Relaxed structures from a DFT study of an O dangling bond (backed by one Si) near the interface of SiO2 on Si(001) (model 4)

They can include metastable forms and reference structures, such as a clean host or a free molecule. Learned potentials proposed many of the starting structures, and made any amorphous part.

A periodic cell (H5O109Si165, charge -1), relaxed in r2SCAN:
279
Lattice="11.5491 0 0 0 11.5491 0 0.6552 -0.0234 34.7783" pbc="T T T"
Si 10.495 0.011 0.23
O 7.779 7.335 0.27
Si 6.166 11.205 0.361
O 9.933 1.504 0.528
Si 6.219 7.71 0.528
Si 1.315 0.001 0.774
Si 1.332 3.954 0.782
O 6.251 1.191 0.904
Si 10.488 4.207 0.917
Si 1.506 7.696 1.046
Si 10.658 7.719 1.045
O 5.553 6.335 1.077
O 9.71 10.771 1.414
O 5.915 3.767 1.675
Si 1.871 1.953 2.013
Si 9.829 2.272 2.006
Si 6.004 9.537 2.016
Si 5.982 2.193 2.169
Si 1.993 5.722 2.223
Si 1.946 9.695 2.158
Si 5.857 5.296 2.289
Si 9.961 5.92 2.344
Si 9.889 9.445 2.363
Si 3.913 1.879 3.328
Si 4.009 9.594 3.348
Si 7.935 1.944 3.444
Si 0.09 1.921 3.528
Si 7.887 5.724 3.474
Si 7.846 9.501 3.51
Si 3.93 5.631 3.573
Si 0.208 9.625 3.735
Si 0.223 5.754 3.758
Si 3.984 7.666 4.79
Si 4.002 11.516 4.751
Si 7.895 11.515 4.782
Si 3.929 3.704 4.879
Si 7.913 3.816 4.875
Si 7.819 7.614 4.891
Si 0.159 0.041 4.963
Si 0.148 3.777 4.981
Si 0.204 7.688 5.048
Si 5.938 11.536 6.138
Si 5.921 3.785 6.174
Si 5.882 7.652 6.209
Si 2.133 11.532 6.238
Si 2.079 3.754 6.311
Si 9.771 3.807 6.305
Si 2.155 7.676 6.307
Si 9.751 7.655 6.268
Si 9.753 11.522 6.255
Si 5.917 9.605 7.539
Si 5.939 1.881 7.565
Si 9.758 1.878 7.64
Si 2.114 5.717 7.623
Si 5.901 5.713 7.555
Si 9.773 5.74 7.631
Si 2.119 9.615 7.633
Si 9.76 9.585 7.606
Si 2.109 1.858 7.667
Si 7.824 5.734 8.937
Si 7.824 9.581 8.938
Si 4.048 1.894 8.987
Si 7.832 1.889 8.978
Si 11.699 1.865 8.984
Si 4.028 5.712 8.982
Si 11.716 5.73 8.961
Si 4.044 9.607 8.987
Si 11.701 9.578 8.959
Si 7.841 3.834 10.322
Si 11.705 3.81 10.331
Si 4.035 7.646 10.328
Si 11.714 7.643 10.325
Si 7.834 7.65 10.306
Si 7.83 11.493 10.304
Si 11.678 11.493 10.334
Si 4.039 3.812 10.368
Si 4.04 11.533 10.352
Si 2.083 3.805 11.693
Si 5.965 3.835 11.736
Si 9.766 3.843 11.686
Si 2.098 7.622 11.679
Si 5.947 7.636 11.714
Si 9.768 7.645 11.665
Si 2.074 11.494 11.657
Si 5.96 11.526 11.718
Si 9.734 11.511 11.677
Si 2.05 1.863 13.015
Si 9.701 1.91 13.02
Si 2.098 9.56 12.999
Si 5.923 9.578 13.034
Si 9.767 9.571 13.009
Si 6.019 1.91 13.078
Si 2.097 5.713 13.089
Si 5.975 5.737 13.14
Si 9.774 5.753 13.09
Si 4.031 1.804 14.283
Si 11.619 1.888 14.329
Si 11.719 9.588 14.326
Si 3.995 9.503 14.385
Si 7.848 9.606 14.364
Si 4.025 5.687 14.474
Si 7.898 5.77 14.548
Si 11.704 5.764 14.452
Si 7.897 1.997 14.563
Si 3.98 3.654 15.687
Si 11.606 3.779 15.727
Si 4.054 11.45 15.664
Si 7.929 11.502 15.735
Si 11.696 11.513 15.665
Si 3.984 7.624 15.825
Si 11.707 7.743 15.777
Si 7.833 7.768 15.815
Si 8.007 3.937 16.086
Si 2.107 0.281 16.891
Si 2.016 3.361 16.862
Si 5.988 0.038 17.009
Si 9.777 8.134 17.084
Si 9.842 11.255 17.082
O 6.785 3.999 17.212
Si 5.913 7.6 17.174
Si 2.044 7.708 17.177
O 2.044 1.825 17.434
Si 5.434 3.107 17.433
Si 9.965 3.958 17.426
O 5.956 1.577 17.515
O 9.837 9.694 17.608
H 5.951 6.254 17.799
O 1.971 4.328 18.157
O 2.154 10.887 18.2
O 6.077 10.635 18.338
O 9.91 0.708 18.37
O 9.749 7.195 18.415
Si 1.863 5.877 18.599
O 4.622 3.294 18.821
Si 2.44 9.415 18.807
Si 5.598 9.172 18.877
Si 9.847 2.215 19.009
Si 10.359 5.789 18.978
O 4.008 9.253 19.173
O 0.395 6.009 19.282
O 3.132 6.105 19.555
O 8.438 2.37 19.792
O 11.048 2.467 20.077
O 1.635 9.438 20.209
O 6.342 8.803 20.269
H 10.164 9.615 20.335
Si 4.576 2.798 20.377
O 9.656 5.526 20.408
O 6.041 2.264 20.736
O 5.429 6.37 20.704
O 0.91 0.436 20.785
O 3.617 1.571 20.827
Si 3.962 5.722 20.879
Si 7.563 2.428 21.155
O 4.12 4.137 21.154
Si 6.33 7.565 21.332
Si 11.704 1.74 21.376
Si 1.384 10.547 21.383
O 7.833 7.05 21.521
Si 9.302 6.423 21.727
Si 10.345 9.25 21.744
O 7.721 3.834 21.939
O 10.366 7.627 21.896
O 3.1 6.355 22.067
O 8.012 1.269 22.19
O 1.006 2.816 22.24
O 2.75 10.926 22.168
Si 3.636 0.756 22.283
O 11.763 9.871 22.283
O 10.591 1.117 22.351
H 4.999 0.37 22.634
O 9.082 9.849 22.567
O 5.678 7.983 22.739
O 9.347 5.475 23.04
Si 9.272 1.377 23.225
O 3.028 1.755 23.407
Si 8.439 4.165 23.362
Si 1.923 2.919 23.608
Si 2.856 5.981 23.616
O 9.328 2.885 23.814
O 2.548 4.403 23.756
O 1.571 6.868 24.061
Si 8.731 10.239 24.101
Si 5.412 7.535 24.278
O 9.174 0.239 24.352
O 4.217 6.44 24.378
O 7.156 10.134 24.365
O 7.354 4.441 24.506
O 1.04 2.639 24.941
O 6.786 6.921 24.884
O 9.569 9.216 25.014
O 5.043 8.844 25.144
Si 0.935 7.08 25.525
Si 6.099 10.009 25.596
Si 7.226 5.561 25.655
O 11.191 6.118 25.744
O 11.978 8.597 25.841
O 5.284 11.337 25.892
O 5.235 2.513 25.956
Si 10.478 9.048 26.331
O 8.665 5.686 26.375
Si 0.932 2.305 26.52
O 2.129 6.594 26.502
Si 5.482 1.22 26.735
O 11.238 1.303 26.774
O 6.141 5.265 26.802
Si 10.058 6.253 26.909
O 6.994 9.482 26.874
O 2.259 1.569 27.025
O 10.39 10.41 27.152
O 9.911 7.834 27.253
O 6.995 0.951 27.384
O 0.71 3.635 27.419
Si 10.633 0.278 27.863
Si 2.594 6.617 28.041
O 2.656 10.7 27.959
O 4.547 0.994 28.133
Si 2.978 0.741 28.198
O 10.57 5.458 28.224
Si 5.719 5.957 28.182
O 4.128 6.18 28.21
O 4.843 9.242 28.209
Si 6.422 8.946 28.281
O 6.558 7.336 28.415
O 9.329 0.963 28.493
O 2.423 8.138 28.545
Si 11.915 4.641 28.628
Si 7.78 1.349 28.7
Si 3.339 9.452 28.698
O 1.618 5.643 28.881
O 7.594 2.926 29.052
O 11.617 11.482 29.096
O 6.138 5.085 29.464
O 7.188 9.608 29.544
O 2.31 1.114 29.666
O 11.657 3.896 30.033
O 7.269 0.61 30.058
Si 6.72 3.741 30.118
Si 0.959 0.468 30.317
O 3.465 9.739 30.276
H 6.928 7.1 30.594
O 5.44 2.937 30.731
Si 7.291 10.705 30.731
O 11.623 1.536 31.151
O 1.322 10.8 31.34
Si 11.667 3.119 31.438
O 7.666 4.165 31.377
O 6.906 7.516 31.463
Si 2.547 9.777 31.582
O 8.662 10.598 31.617
O 6.034 10.581 31.744
O 2.017 8.299 32.018
O 4.365 7.099 32.224
Si 5 2.619 32.252
O 1.445 3.323 32.327
O 4.477 1.111 32.394
O 10.449 3.63 32.368
Si 5.928 7.017 32.632
O 3.577 10.246 32.739
O 3.914 3.687 32.786
O 2.189 5.744 32.819
Si 2.881 7.204 32.849
Si 4.917 11.143 32.752
Si 7.191 4.196 32.929
O 6.283 5.519 33.134
Si 9.202 10.313 33.109
O 6.298 2.87 33.205
Si 2.453 4.187 33.224
O 9.526 8.728 33.158
O 10.062 6.114 33.271
O 10.593 11.064 33.55
Si 10.008 4.513 33.65
O 8.444 4.17 33.937
O 6.168 8.032 33.888
Si 9.778 7.469 34.13
O 8.085 10.791 34.197
H 2.737 0.045 34.301
O 5.459 11.1 34.273
O 2.954 7.679 34.393

A periodic cell (H5O109Si165, charge -1), relaxed in r2SCAN:
279
Lattice="11.5491 0 0 0 11.5491 0 0.6552 -0.0234 34.7783" pbc="T T T"
Si 10.45 0.019 0.21
O 7.779 7.336 0.29
Si 6.087 11.207 0.345
O 9.909 1.517 0.521
Si 6.226 7.735 0.561
Si 1.281 0.011 0.772
Si 1.367 3.968 0.775
O 6.177 1.198 0.884
Si 10.521 4.22 0.913
Si 1.507 7.73 1.043
Si 10.657 7.736 1.04
O 5.547 6.368 1.111
O 9.674 10.775 1.397
O 5.896 3.781 1.674
Si 1.865 1.96 2.009
Si 9.828 2.29 1.996
Si 5.991 9.563 2.031
Si 5.958 2.201 2.157
Si 2.003 5.745 2.212
Si 1.93 9.719 2.171
Si 5.855 5.306 2.302
Si 9.97 5.93 2.337
Si 9.875 9.46 2.356
Si 3.902 1.886 3.333
Si 7.925 1.955 3.424
Si 3.997 9.605 3.357
Si 0.085 1.935 3.525
Si 7.894 5.73 3.471
Si 7.839 9.52 3.514
Si 3.927 5.643 3.582
Si 0.191 9.644 3.738
Si 0.232 5.771 3.751
Si 3.979 7.677 4.797
Si 3.999 11.526 4.758
Si 7.895 11.533 4.781
Si 3.921 3.712 4.882
Si 7.909 3.82 4.869
Si 7.816 7.623 4.886
Si 0.155 0.058 4.965
Si 0.147 3.792 4.975
Si 0.2 7.702 5.045
Si 5.939 -0.004 6.139
Si 5.918 3.791 6.172
Si 5.882 7.659 6.208
Si 2.129 11.541 6.242
Si 2.073 3.761 6.313
Si 9.769 3.814 6.298
Si 2.15 7.685 6.309
Si 9.748 7.662 6.266
Si 9.751 11.536 6.257
Si 5.921 9.612 7.538
Si 5.94 1.889 7.566
Si 9.759 1.888 7.641
Si 2.111 5.724 7.623
Si 5.901 5.719 7.554
Si 9.771 5.745 7.627
Si 2.118 9.622 7.636
Si 9.76 9.593 7.604
Si 2.107 1.865 7.67
Si 7.824 5.737 8.937
Si 7.827 9.585 8.939
Si 4.049 1.899 8.987
Si 7.833 1.895 8.979
Si 11.7 1.87 8.987
Si 4.028 5.716 8.98
Si 11.713 5.733 8.961
Si 4.047 9.612 8.986
Si 11.7 9.582 8.96
Si 7.844 3.838 10.324
Si 11.708 3.814 10.333
Si 4.038 7.649 10.327
Si 11.715 7.645 10.324
Si 7.838 7.653 10.306
Si 7.834 11.496 10.305
Si 11.681 11.496 10.335
Si 4.042 3.815 10.368
Si 4.043 11.536 10.352
Si 2.087 3.806 11.694
Si 5.968 3.836 11.737
Si 9.77 3.843 11.688
Si 2.102 7.622 11.678
Si 5.951 7.635 11.714
Si 9.771 7.643 11.666
Si 2.078 11.494 11.657
Si 5.964 11.526 11.718
Si 9.738 11.511 11.679
Si 2.056 1.861 13.015
Si 9.707 1.91 13.023
Si 2.104 9.559 12.999
Si 5.929 9.577 13.034
Si 9.775 9.569 13.01
Si 6.024 1.909 13.079
Si 2.103 5.712 13.091
Si 5.98 5.736 13.141
Si 9.781 5.752 13.092
Si 4.037 1.801 14.284
Si 11.626 1.883 14.33
Si 11.727 9.583 14.329
Si 4.001 9.499 14.384
Si 7.856 9.602 14.363
Si 4.032 5.682 14.476
Si 11.712 5.761 14.454
Si 7.902 1.994 14.565
Si 7.904 5.765 14.55
Si 3.988 3.648 15.692
Si 11.617 3.773 15.727
Si 4.063 11.445 15.665
Si 7.94 11.496 15.734
Si 11.706 11.508 15.668
Si 3.995 7.62 15.824
Si 11.719 7.738 15.782
Si 7.845 7.764 15.814
Si 8.01 3.931 16.089
Si 2.117 0.271 16.894
Si 2.025 3.352 16.866
Si 6.001 0.028 17.007
Si 9.788 8.13 17.086
Si 9.852 11.249 17.083
O 6.792 3.992 17.221
Si 5.925 7.593 17.17
Si 2.06 7.695 17.183
O 2.052 1.815 17.44
Si 5.444 3.094 17.436
Si 9.973 3.949 17.421
O 5.973 1.568 17.515
O 9.845 9.689 17.612
H 5.961 6.247 17.796
O 1.983 4.315 18.164
O 2.169 10.876 18.203
O 6.092 10.628 18.338
O 9.92 0.703 18.373
O 9.76 7.188 18.417
Si 1.877 5.864 18.608
O 4.633 3.263 18.831
Si 2.46 9.403 18.808
Si 5.616 9.163 18.874
Si 9.872 2.21 19.01
Si 10.371 5.778 18.969
O 4.027 9.243 19.178
O 0.405 5.999 19.282
O 3.142 6.078 19.574
O 8.48 2.366 19.824
O 11.093 2.46 20.059
O 1.661 9.424 20.215
O 6.365 8.792 20.266
H 10.178 9.614 20.332
Si 4.604 2.77 20.386
O 9.662 5.505 20.396
O 6.07 2.228 20.738
O 5.452 6.359 20.698
O 0.947 0.423 20.783
O 3.637 1.559 20.863
Si 3.993 5.695 20.883
Si 7.586 2.409 21.172
O 4.174 4.114 21.168
Si 6.353 7.553 21.326
Si 11.734 1.728 21.362
Si 1.407 10.532 21.386
O 7.854 7.037 21.528
Si 9.325 6.41 21.713
Si 10.369 9.234 21.735
O 10.394 7.61 21.869
O 7.72 3.813 21.97
O 3.142 6.298 22.09
O 8.025 1.252 22.216
O 1.029 2.797 22.245
O 2.767 10.908 22.186
Si 3.637 0.743 22.314
O 10.607 1.1 22.317
O 11.781 9.86 22.28
O 9.109 9.817 22.574
H 5 0.368 22.683
O 5.7 7.97 22.735
O 9.384 5.462 23.027
Si 9.309 1.355 23.222
Si 8.488 4.152 23.365
O 3.026 1.729 23.455
Si 1.897 2.883 23.648
Si 2.906 5.926 23.639
O 9.369 2.866 23.805
O 2.59 4.345 23.808
O 1.63 6.816 24.072
Si 8.808 10.207 24.117
O 9.233 0.215 24.348
Si 5.441 7.533 24.277
O 4.271 6.41 24.39
O 7.234 10.11 24.415
O 7.433 4.438 24.544
O 0.966 2.6 24.939
O 6.821 6.933 24.889
O 9.659 9.188 25.016
O 5.088 8.863 25.126
Si 1.013 7.034 25.542
Si 6.178 9.97 25.633
Si 7.299 5.594 25.666
O 11.234 6.113 25.736
O 0.552 8.569 25.803
O 5.46 11.358 25.978
Si 10.629 9.066 26.309
O 8.71 5.777 26.41
Si 0.673 2.216 26.503
O 2.182 6.506 26.527
O 10.716 1.618 26.729
O 6.185 5.189 26.759
Si 10.139 6.287 26.929
O 7.012 9.452 26.938
O 1.541 1.002 27.021
O 3.826 1.655 26.998
O 10.627 10.486 27.015
Si 5.16 0.786 27.265
O 10.061 7.878 27.275
O 0.786 3.553 27.424
O 6.548 1.533 27.599
Si 10.441 0.364 27.735
O 2.482 10.488 27.843
Si 2.852 0.59 27.988
Si 2.642 6.514 28.078
O 4.778 8.977 28.094
O 8.902 0.584 28.172
O 10.642 5.434 28.206
Si 5.774 5.87 28.165
O 4.18 6.041 28.219
Si 6.363 8.844 28.294
O 6.618 7.245 28.382
O 4.505 0.07 28.56
Si 11.954 4.558 28.625
O 2.436 8.005 28.615
Si 3.317 9.38 28.646
Si 7.647 1.366 28.765
O 1.684 5.512 28.906
O 11.281 0.248 29.102
O 7.904 2.872 29.319
O 6.279 4.98 29.395
O 2.222 1.07 29.483
O 7.047 9.531 29.585
O 11.612 3.83 30.024
O 7.126 0.548 30.056
Si 0.882 0.504 30.195
Si 6.88 3.746 30.209
O 3.486 9.664 30.228
H 7 7.06 30.671
Si 7.177 10.65 30.745
O 5.582 2.929 30.762
O 1.222 10.714 31.081
O 11.739 1.527 31.257
Si 11.679 3.116 31.462
O 7.703 4.306 31.488
O 6.952 7.501 31.524
Si 2.489 9.79 31.462
O 8.571 10.575 31.606
O 5.951 10.535 31.787
O 1.997 8.326 32
O 4.383 7.18 32.241
Si 5.05 2.659 32.266
O 1.446 3.434 32.327
O 4.509 1.165 32.419
O 10.443 3.616 32.39
O 3.941 3.744 32.715
Si 5.932 7.062 32.682
O 3.433 10.373 32.653
Si 4.831 11.165 32.748
O 2.235 5.807 32.866
Si 2.89 7.281 32.852
Si 7.192 4.271 33.028
Si 9.133 10.319 33.098
Si 2.495 4.242 33.215
O 6.252 5.569 33.232
O 9.482 8.739 33.168
O 6.311 2.931 33.262
O 10.066 6.129 33.272
O 10.521 11.084 33.535
Si 10.022 4.527 33.662
O 6.176 8.083 33.928
O 8.46 4.22 34.017
Si 9.767 7.482 34.132
O 8.009 10.804 34.179
H 2.708 0.051 34.305
O 5.361 11.075 34.282
O 2.956 7.779 34.392

A periodic cell (H5O109Si165, charge +1), relaxed in r2SCAN:
279
Lattice="11.5491 0 0 0 11.5491 0 0.6552 -0.0234 34.7783" pbc="T T T"
Si 10.499 0.021 0.234
O 7.781 7.341 0.281
Si 6.166 11.215 0.356
O 9.953 1.52 0.541
Si 6.22 7.718 0.532
Si 1.319 0.001 0.778
Si 1.338 3.956 0.783
O 6.256 1.198 0.913
Si 10.492 4.221 0.919
Si 1.507 7.697 1.049
Si 10.657 7.727 1.047
O 5.554 6.35 1.101
O 9.714 10.788 1.427
O 5.915 3.773 1.695
Si 1.871 1.955 2.019
Si 9.833 2.286 2.014
Si 6.006 9.548 2.016
Si 5.986 2.196 2.174
Si 1.996 5.721 2.228
Si 1.953 9.698 2.165
Si 5.857 5.302 2.3
Si 9.959 5.934 2.352
Si 9.886 9.457 2.365
Si 3.911 1.88 3.336
Si 4.015 9.596 3.352
Si 0.094 1.928 3.54
Si 7.94 1.947 3.454
Si 7.893 5.73 3.49
Si 7.845 9.507 3.514
Si 3.925 5.636 3.587
Si 0.213 9.629 3.738
Si 0.226 5.755 3.765
Si 3.986 7.67 4.798
Si 4.006 11.515 4.757
Si 7.894 11.521 4.79
Si 3.936 3.701 4.886
Si 7.911 3.819 4.884
Si 7.814 7.624 4.899
Si 0.157 0.047 4.969
Si 0.152 3.784 4.993
Si 0.196 7.694 5.053
Si 5.939 11.536 6.144
Si 5.921 3.784 6.187
Si 5.883 7.655 6.219
Si 2.135 11.53 6.239
Si 2.083 3.759 6.32
Si 9.771 3.809 6.314
Si 2.155 7.676 6.309
Si 9.747 7.657 6.277
Si 9.753 11.522 6.261
Si 5.917 9.608 7.546
Si 5.938 1.879 7.572
Si 9.76 1.881 7.645
Si 2.11 5.721 7.628
Si 5.9 5.715 7.563
Si 9.77 5.744 7.639
Si 2.113 9.614 7.633
Si 9.759 9.592 7.614
Si 2.108 1.856 7.667
Si 7.82 5.733 8.944
Si 7.824 9.58 8.944
Si 4.046 1.893 8.988
Si 7.83 1.888 8.98
Si 11.7 1.866 8.984
Si 4.027 5.716 8.985
Si 11.714 5.728 8.964
Si 4.043 9.604 8.985
Si 11.701 9.575 8.96
Si 7.84 3.831 10.325
Si 11.702 3.809 10.331
Si 4.03 7.647 10.328
Si 11.711 7.645 10.324
Si 7.834 7.652 10.309
Si 4.03 11.526 10.347
Si 7.831 11.496 10.306
Si 11.677 11.493 10.331
Si 4.03 3.809 10.365
Si 2.078 3.807 11.692
Si 5.956 3.834 11.734
Si 9.765 3.841 11.686
Si 2.095 7.618 11.677
Si 5.946 7.632 11.714
Si 9.769 7.639 11.664
Si 2.071 11.491 11.656
Si 5.954 11.523 11.715
Si 9.739 11.51 11.677
Si 2.042 1.861 13.007
Si 9.693 1.912 13.018
Si 2.096 9.556 12.995
Si 5.92 9.575 13.028
Si 9.768 9.57 13.002
Si 6.009 1.906 13.071
Si 2.093 5.713 13.088
Si 5.97 5.734 13.139
Si 9.771 5.752 13.088
Si 4.018 1.806 14.285
Si 11.616 1.889 14.332
Si 11.719 9.581 14.329
Si 3.993 9.494 14.388
Si 7.851 9.598 14.363
Si 4.018 5.689 14.475
Si 7.897 5.764 14.546
Si 11.701 5.764 14.453
Si 7.887 1.996 14.561
Si 3.975 3.657 15.686
Si 11.59 3.782 15.727
Si 4.054 11.445 15.653
Si 7.924 11.499 15.72
Si 11.688 11.511 15.653
Si 3.982 7.62 15.835
Si 11.71 7.739 15.779
Si 7.824 7.761 15.812
Si 7.999 3.935 16.093
Si 2.102 0.278 16.896
Si 2.006 3.364 16.864
Si 5.988 0.035 17.018
Si 9.774 8.126 17.085
Si 9.836 11.251 17.089
O 6.771 4.002 17.207
Si 5.913 7.597 17.186
Si 2.041 7.706 17.189
O 2.038 1.823 17.418
Si 5.425 3.107 17.441
Si 9.96 3.955 17.437
O 5.954 1.578 17.498
O 9.829 9.69 17.594
H 5.96 6.246 17.798
O 1.954 4.328 18.154
O 2.15 10.883 18.195
O 6.084 10.633 18.337
O 9.901 0.707 18.366
O 9.743 7.189 18.411
Si 1.859 5.875 18.612
O 4.603 3.279 18.819
Si 2.438 9.414 18.819
Si 5.601 9.173 18.892
Si 9.845 2.211 19.02
Si 10.352 5.789 18.993
O 4.009 9.259 19.163
O 0.389 6.011 19.285
O 3.133 6.096 19.555
O 8.439 2.37 19.798
O 11.059 2.461 20.067
O 1.64 9.439 20.218
O 6.34 8.811 20.282
H 10.171 9.604 20.337
Si 4.572 2.794 20.385
O 9.648 5.521 20.415
O 6.041 2.258 20.72
O 5.426 6.382 20.702
O 0.91 0.429 20.786
O 3.611 1.572 20.839
Si 3.964 5.725 20.887
Si 7.557 2.425 21.161
O 4.13 4.139 21.157
Si 6.33 7.567 21.344
Si 11.705 1.735 21.376
Si 1.383 10.546 21.398
O 7.832 7.053 21.522
Si 9.297 6.422 21.739
Si 10.347 9.242 21.749
O 7.707 3.83 21.946
O 10.367 7.619 21.901
O 3.097 6.355 22.069
O 8.002 1.264 22.194
O 1.006 2.811 22.24
O 2.747 10.928 22.181
Si 3.631 0.758 22.296
O 10.581 1.117 22.339
O 11.762 9.866 22.291
H 4.996 0.376 22.645
O 9.081 9.844 22.564
O 5.681 7.977 22.753
O 9.334 5.472 23.05
Si 9.268 1.373 23.224
O 3.029 1.761 23.422
Si 8.43 4.159 23.369
Si 1.914 2.921 23.612
Si 2.847 5.983 23.62
O 9.32 2.879 23.816
O 2.546 4.402 23.758
O 1.563 6.869 24.062
Si 8.736 10.234 24.098
Si 5.407 7.526 24.291
O 9.174 0.235 24.351
O 4.21 6.436 24.385
O 7.157 10.133 24.362
O 7.343 4.428 24.517
O 1.031 2.643 24.944
O 6.776 6.912 24.909
O 9.567 9.211 25.013
O 5.045 8.841 25.156
Si 0.933 7.079 25.53
Si 6.113 9.994 25.594
Si 7.228 5.551 25.667
O 11.192 6.113 25.751
O 11.976 8.595 25.849
O 5.197 2.468 25.944
O 5.298 11.336 25.889
Si 10.474 9.042 26.334
O 8.668 5.672 26.38
Si 0.923 2.308 26.523
O 2.132 6.594 26.502
Si 5.48 1.165 26.772
O 11.242 1.295 26.779
O 6.148 5.221 26.814
Si 10.058 6.25 26.915
O 7.001 9.507 26.884
O 2.264 1.576 27.017
O 10.381 10.405 27.155
O 9.9 7.831 27.253
O 6.995 1.016 27.384
O 0.706 3.63 27.431
Si 10.633 0.269 27.865
Si 2.599 6.612 28.039
O 2.668 10.701 27.956
O 4.531 1.016 28.132
Si 2.952 0.742 28.201
O 10.569 5.459 28.234
Si 5.724 5.95 28.18
O 4.133 6.166 28.202
O 4.856 9.259 28.224
Si 6.432 8.942 28.285
O 6.563 7.331 28.377
O 9.327 0.959 28.491
O 2.44 8.135 28.547
Si 11.915 4.645 28.636
Si 7.793 1.365 28.718
Si 3.346 9.451 28.704
O 1.623 5.641 28.883
O 7.615 2.937 29.082
O 11.613 11.475 29.103
O 6.152 5.099 29.475
O 7.202 9.59 29.553
O 2.298 1.116 29.667
O 7.251 0.596 30.043
O 11.659 3.905 30.046
Si 6.733 3.76 30.139
Si 0.947 0.468 30.326
O 3.457 9.751 30.281
H 6.965 7.059 30.631
O 5.453 2.946 30.739
Si 7.292 10.696 30.73
O 11.612 1.54 31.155
Si 11.662 3.122 31.443
O 7.668 4.188 31.403
O 1.318 10.808 31.355
O 6.913 7.508 31.481
Si 2.543 9.783 31.589
O 8.663 10.614 31.621
O 6.037 10.574 31.747
O 2.014 8.305 32.028
O 4.365 7.103 32.233
Si 5.006 2.622 32.257
O 1.436 3.318 32.344
O 4.484 1.112 32.389
O 10.444 3.631 32.379
Si 5.925 7.018 32.645
O 3.576 10.251 32.746
Si 4.918 11.144 32.748
O 3.914 3.687 32.786
O 2.187 5.747 32.827
Si 2.879 7.207 32.85
Si 7.186 4.205 32.952
Si 9.204 10.326 33.11
O 6.298 2.875 33.22
Si 2.454 4.189 33.218
O 6.275 5.524 33.166
O 9.526 8.741 33.166
O 10.062 6.123 33.278
O 10.594 11.075 33.559
Si 10.002 4.521 33.651
O 6.163 8.039 33.9
O 8.443 4.181 33.96
Si 9.771 7.478 34.129
O 8.091 10.8 34.206
H 2.754 0.04 34.313
O 5.46 11.11 34.274
O 2.952 7.677 34.401
